Relaxed structures: Amm2 KNbO3(010) on Cc BiScO3(010)

4 cells of KNbO3(010) on 1 of BiScO3(010), with [201] along [100]; the film is strained by +3.0% and +0.9% in the plane and −0.7% along its normal. The learned potential PET-MAD placed the film on the substrate, for up to three pairs of terminations. DFT then relaxed up to 6 Å on each side of the interface, with the rest of the substrate held and the rest of the film rigid, and the same atoms of each slab alone.

The interface (28 Bi, 28 K, 28 Nb, 168 O and 28 Sc atoms), relaxed in r2SCAN+rVV10:
280
Lattice="9.8554 0 0 3.1643 9.5394 0 0 0 53.76" pbc="T T F"
O 7.744 7.409 6.966
O 2.59 7.514 7.016
O 6.696 0.191 7.3
O 5.26 9.184 7.33
O 3.398 2.335 7.762
Bi 7.872 9.281 7.813
Bi 4.428 7.354 7.854
O 6.529 4.521 8.014
Sc 11.245 8.618 8.154
Sc 7.896 6.057 8.341
Sc 1.803 1.287 8.413
Sc 4.739 3.571 8.48
Bi 7.828 2.641 8.557
O 9.546 0.689 8.655
Bi 11.278 4.926 8.678
O 10.018 6.947 8.752
O 9.033 4.473 9.157
O 3.651 4.884 9.492
O 5.853 2.31 9.557
O 1.302 2.957 9.673
O 3.156 7.679 9.746
O 7.553 7.339 9.907
O 2.153 0.262 10.124
O 10.587 9.199 10.172
Bi 9.796 0.09 10.716
O 8.321 2.323 10.72
O 11.109 5.437 10.799
Bi 9.661 7.333 10.864
Sc 9.81 3.663 11.128
Sc 6.537 1.275 11.219
Sc 3.261 6.061 11.165
Sc 6.406 8.463 11.251
Bi 3.117 2.504 11.495
O 4.633 0.48 11.607
Bi 6.526 4.78 11.593
O 5.16 6.797 11.643
O 1.119 2.531 12.432
O 3.684 4.45 12.421
O 8.568 4.82 12.399
O 6.078 2.873 12.476
O 7.661 7.643 12.809
O 6.986 0.05 12.886
O 2.702 7.301 12.853
O 5.266 9.22 12.864
Bi 4.948 0.025 13.74
O 3.53 2.054 13.69
O 6.171 5.288 13.693
Bi 4.718 7.301 13.756
Sc 1.598 1.283 14.099
Sc 4.845 3.665 14.061
Sc 8.108 6.053 14.082
Sc 11.355 8.434 14.119
Bi 8.063 2.531 14.424
Bi 1.602 4.795 14.441
O 9.517 0.518 14.487
O 10.04 6.824 14.49
O 6.047 2.531 15.328
O 8.611 4.45 15.316
O 3.641 4.82 15.294
O 1.151 2.873 15.372
O 7.629 7.301 15.748
O 2.733 7.643 15.704
O 2.059 0.05 15.782
O 10.193 9.22 15.76
Bi 0.02 0.025 16.635
O 8.457 2.054 16.586
O 11.099 5.288 16.589
Bi 9.646 7.301 16.652
Sc 6.526 1.283 16.994
Sc 9.773 3.665 16.957
Sc 3.18 6.053 16.977
Sc 6.427 8.434 17.015
Bi 3.136 2.531 17.32
Bi 6.53 4.795 17.336
O 4.589 0.518 17.383
O 5.112 6.824 17.386
O 1.119 2.531 18.223
O 3.684 4.45 18.212
O 8.568 4.82 18.19
O 6.078 2.873 18.267
O 2.702 7.301 18.644
O 7.661 7.643 18.6
O 6.986 0.05 18.677
O 5.266 9.22 18.655
Bi 4.948 0.025 19.531
O 3.53 2.054 19.482
O 6.171 5.288 19.485
Bi 4.718 7.301 19.548
Sc 1.598 1.283 19.89
Sc 4.845 3.665 19.852
Sc 8.108 6.053 19.873
Sc 11.355 8.434 19.911
Bi 8.063 2.531 20.215
Bi 1.602 4.795 20.232
O 9.517 0.518 20.279
O 10.04 6.824 20.281
O 6.047 2.531 21.119
O 8.611 4.45 21.108
O 3.641 4.82 21.086
O 1.151 2.873 21.163
O 2.777 7.625 21.458
O 5.246 9.535 21.516
O 7.62 7.234 21.579
O 10.24 9.216 21.558
O 8.426 2.117 22.42
O 11.081 5.315 22.353
Bi 9.661 7.271 22.413
Bi 3.207 9.514 22.449
Sc 6.505 1.278 22.749
Sc 9.763 3.683 22.732
Sc 3.153 6.071 22.781
Sc 6.404 8.423 22.774
Bi 6.513 4.755 23.122
O 4.758 0.2 23.238
Bi 3.16 2.561 23.192
O 5.123 6.735 23.152
O 8.556 4.995 23.822
O 1.176 2.685 24.09
O 5.949 2.834 24.071
O 3.594 4.473 24.093
O 5.085 9.25 24.215
O 2.648 7.394 24.29
O 7.182 0.344 24.507
O 7.112 7.593 24.766
O 3.557 2.019 25.244
O 6.211 5.17 25.342
Bi 4.906 7.329 25.264
Bi 8.233 9.375 25.394
Sc 8.201 5.938 25.649
Sc 11.413 8.393 25.604
Sc 1.661 1.178 25.677
Sc 4.785 3.707 25.683
O 9.578 7.487 25.697
O 9.568 0.536 25.796
Bi 8.012 1.978 25.81
Bi 1.563 4.461 26.07
O 9.241 4.234 26.333
O 1.358 2.629 27.006
O 5.71 9.264 27.05
O 7.253 0.492 27.232
O 5.562 2.611 27.238
O 3.655 4.946 27.166
O 12.215 7.481 27.243
O 8.108 5.877 27.735
O 10.987 5.155 28.309
Nb 9.147 4.441 28.375
O 8.012 2.844 28.462
K 9.69 0.497 28.563
Nb 6.271 1.569 28.625
K 5.988 4.97 28.631
Nb 3.052 6.393 28.551
K 9.742 7.712 28.55
O 4.768 0.224 28.657
O 4.748 7.295 28.671
K 3.095 2.725 28.752
Nb 6.234 8.741 28.781
O 2.237 0.292 29.948
O 7.286 0.306 30.029
O 5.571 2.635 30.039
O 7.129 7.43 29.992
O 12.063 7.356 29.991
O 10.491 2.621 30.101
O 3.765 4.955 30.063
O 8.739 5.074 30.13
O 9.697 0.223 31.448
K 7.987 2.801 31.39
O 6.247 5.056 31.433
K 11.193 5.143 31.358
O 9.549 7.448 31.424
Nb 11.227 8.822 31.433
K 4.753 0.39 31.493
Nb 1.377 1.722 31.474
O 3.079 2.602 31.494
Nb 4.641 4.051 31.474
Nb 7.958 6.437 31.451
K 4.615 7.494 31.476
O 7.234 0.245 32.816
O 7.106 7.412 32.828
O 2.283 0.223 32.86
O 5.54 2.65 32.874
O 10.431 2.662 32.883
O 3.837 5.019 32.865
O 8.768 5.067 32.88
O 12.035 7.408 32.859
O 4.733 0.233 34.263
K 9.653 0.373 34.264
Nb 6.346 1.69 34.264
O 7.988 2.618 34.263
K 3.052 2.758 34.264
Nb 9.601 4.075 34.264
O 11.243 5.003 34.263
K 6.307 5.143 34.264
Nb 3.001 6.459 34.264
O 4.642 7.388 34.263
K 9.562 7.528 34.264
Nb 6.256 8.844 34.264
O 2.284 0.229 35.672
O 7.21 0.235 35.681
O 5.539 2.614 35.672
O 10.465 2.62 35.681
O 3.864 5.004 35.681
O 8.794 4.999 35.672
O 7.119 7.389 35.681
O 12.049 7.384 35.672
O 9.66 0.233 37.084
K 4.725 0.373 37.085
Nb 1.419 1.69 37.085
O 3.06 2.618 37.084
K 7.98 2.758 37.085
Nb 4.674 4.075 37.085
O 6.315 5.003 37.084
K 11.235 5.143 37.085
Nb 7.929 6.459 37.085
O 9.57 7.388 37.084
K 4.635 7.528 37.085
Nb 11.183 8.844 37.085
O 2.282 0.235 38.503
O 7.212 0.229 38.493
O 5.537 2.62 38.503
O 10.466 2.614 38.493
O 3.866 4.999 38.493
O 8.792 5.004 38.503
O 7.121 7.384 38.493
O 12.047 7.389 38.503
O 4.733 0.233 39.905
K 9.653 0.373 39.907
Nb 6.346 1.69 39.907
O 7.988 2.618 39.905
K 3.052 2.758 39.907
Nb 9.601 4.075 39.907
O 11.243 5.003 39.905
K 6.307 5.143 39.907
Nb 3.001 6.459 39.907
O 4.642 7.388 39.905
K 9.562 7.528 39.907
Nb 6.256 8.844 39.907
O 2.284 0.229 41.315
O 7.21 0.235 41.324
O 5.539 2.614 41.315
O 10.465 2.62 41.324
O 3.864 5.004 41.324
O 8.794 4.999 41.315
O 7.119 7.389 41.324
O 12.049 7.384 41.315
O 9.653 0.239 42.708
K 4.744 0.344 42.675
Nb 1.435 1.671 42.732
O 3.053 2.624 42.708
K 7.999 2.729 42.675
Nb 4.69 4.056 42.732
O 6.308 5.009 42.708
K 11.254 5.114 42.675
Nb 7.945 6.441 42.732
O 9.563 7.394 42.708
K 4.653 7.499 42.675
Nb 11.2 8.826 42.732
O 2.309 0.205 44.011
O 5.564 2.59 44.011
O 8.819 4.975 44.011
O 12.074 7.359 44.011
O 7.297 0.097 44.249
O 10.552 2.482 44.249
O 3.952 4.867 44.249
O 7.207 7.252 44.249
Nb 6.289 1.659 45.415
Nb 9.544 4.044 45.415
Nb 2.943 6.429 45.415
Nb 6.198 8.813 45.415
O 4.822 0.118 45.485
O 8.077 2.503 45.485
O 11.332 4.888 45.485
O 4.731 7.272 45.485
K 9.664 0.281 45.843
K 3.064 2.666 45.843
K 6.319 5.051 45.843
K 9.574 7.436 45.843
O 2.332 0.12 46.792
O 5.587 2.505 46.792
O 8.842 4.89 46.792
O 12.097 7.275 46.792

The strained slab of Amm2 KNbO3(010) alone (28 K, 28 Nb and 84 O atoms), relaxed in r2SCAN+rVV10:
140
Lattice="9.8554 0 0 3.1643 9.5394 0 0 0 33.6" pbc="T T F"
O 2.347 0.101 7.096
O 5.602 2.486 7.095
O 8.857 4.871 7.096
O 12.112 7.256 7.096
K 9.679 0.267 8.024
K 3.079 2.652 8.025
K 6.333 5.037 8.024
K 9.588 7.422 8.023
O 4.828 0.117 8.416
O 8.083 2.502 8.416
O 11.338 4.887 8.415
O 4.737 7.272 8.416
Nb 6.3 1.659 8.487
Nb 9.555 4.044 8.487
Nb 2.954 6.429 8.487
Nb 6.21 8.814 8.487
O 7.32 0.073 9.588
O 10.575 2.458 9.588
O 3.974 4.843 9.588
O 7.229 7.228 9.588
O 2.322 0.204 9.892
O 5.577 2.589 9.892
O 8.832 4.973 9.892
O 12.087 7.358 9.892
Nb 1.427 1.68 11.139
Nb 4.682 4.065 11.139
Nb 7.937 6.45 11.139
Nb 11.191 8.835 11.139
O 9.651 0.258 11.171
K 4.73 0.373 11.216
O 3.051 2.643 11.171
K 7.985 2.758 11.216
O 6.306 5.027 11.171
K 11.24 5.143 11.216
O 9.561 7.412 11.171
K 4.639 7.528 11.216
O 7.169 0.303 12.486
O 10.424 2.688 12.486
O 3.824 5.073 12.486
O 7.079 7.458 12.486
O 2.254 0.292 12.611
O 5.509 2.677 12.611
O 8.764 5.061 12.611
O 12.019 7.446 12.611
O 4.727 0.242 13.973
K 9.647 0.382 13.975
Nb 6.341 1.699 13.975
O 7.982 2.627 13.973
K 3.047 2.767 13.975
Nb 9.596 4.083 13.975
O 11.237 5.012 13.973
K 6.302 5.152 13.975
Nb 2.995 6.468 13.975
O 4.636 7.397 13.973
K 9.557 7.537 13.975
Nb 6.25 8.853 13.975
O 2.278 0.238 15.383
O 7.204 0.244 15.392
O 5.533 2.623 15.383
O 10.459 2.628 15.392
O 3.859 5.013 15.392
O 8.788 5.008 15.383
O 7.114 7.398 15.392
O 12.043 7.393 15.383
O 9.655 0.242 16.795
K 4.72 0.382 16.796
Nb 1.413 1.699 16.796
O 3.054 2.627 16.795
K 7.975 2.767 16.796
Nb 4.668 4.083 16.796
O 6.309 5.012 16.795
K 11.229 5.152 16.796
Nb 7.923 6.468 16.796
O 9.564 7.397 16.795
K 4.629 7.537 16.796
Nb 11.178 8.853 16.796
O 2.277 0.244 18.213
O 7.206 0.238 18.204
O 5.532 2.628 18.213
O 10.461 2.623 18.204
O 3.86 5.008 18.204
O 8.787 5.013 18.213
O 7.115 7.393 18.204
O 12.041 7.398 18.213
O 4.727 0.242 19.616
K 9.647 0.382 19.617
Nb 6.341 1.699 19.617
O 7.982 2.627 19.616
K 3.047 2.767 19.617
Nb 9.596 4.083 19.617
O 11.237 5.012 19.616
K 6.302 5.152 19.617
Nb 2.995 6.468 19.617
O 4.636 7.397 19.616
K 9.557 7.537 19.617
Nb 6.25 8.853 19.617
O 2.278 0.238 21.025
O 7.204 0.244 21.035
O 5.533 2.623 21.025
O 10.459 2.628 21.035
O 3.859 5.013 21.035
O 8.788 5.008 21.025
O 7.114 7.398 21.035
O 12.043 7.393 21.025
O 9.648 0.248 22.419
K 4.739 0.353 22.386
Nb 1.429 1.68 22.443
O 3.047 2.633 22.419
K 7.993 2.738 22.386
Nb 4.684 4.065 22.443
O 6.302 5.018 22.419
K 11.248 5.123 22.386
Nb 7.939 6.45 22.443
O 9.557 7.403 22.419
K 4.648 7.508 22.386
Nb 11.194 8.835 22.443
O 2.303 0.214 23.722
O 5.558 2.599 23.722
O 8.813 4.984 23.722
O 12.068 7.368 23.722
O 7.292 0.106 23.959
O 10.547 2.491 23.959
O 3.946 4.875 23.959
O 7.201 7.26 23.959
Nb 6.283 1.668 25.125
Nb 9.538 4.053 25.125
Nb 2.938 6.438 25.125
Nb 6.193 8.822 25.125
O 4.816 0.127 25.196
O 8.071 2.512 25.196
O 11.326 4.896 25.196
O 4.725 7.281 25.196
K 9.659 0.29 25.553
K 3.058 2.675 25.553
K 6.313 5.06 25.553
K 9.568 7.445 25.553
O 2.326 0.129 26.503
O 5.581 2.514 26.503
O 8.836 4.899 26.503
O 12.091 7.284 26.503
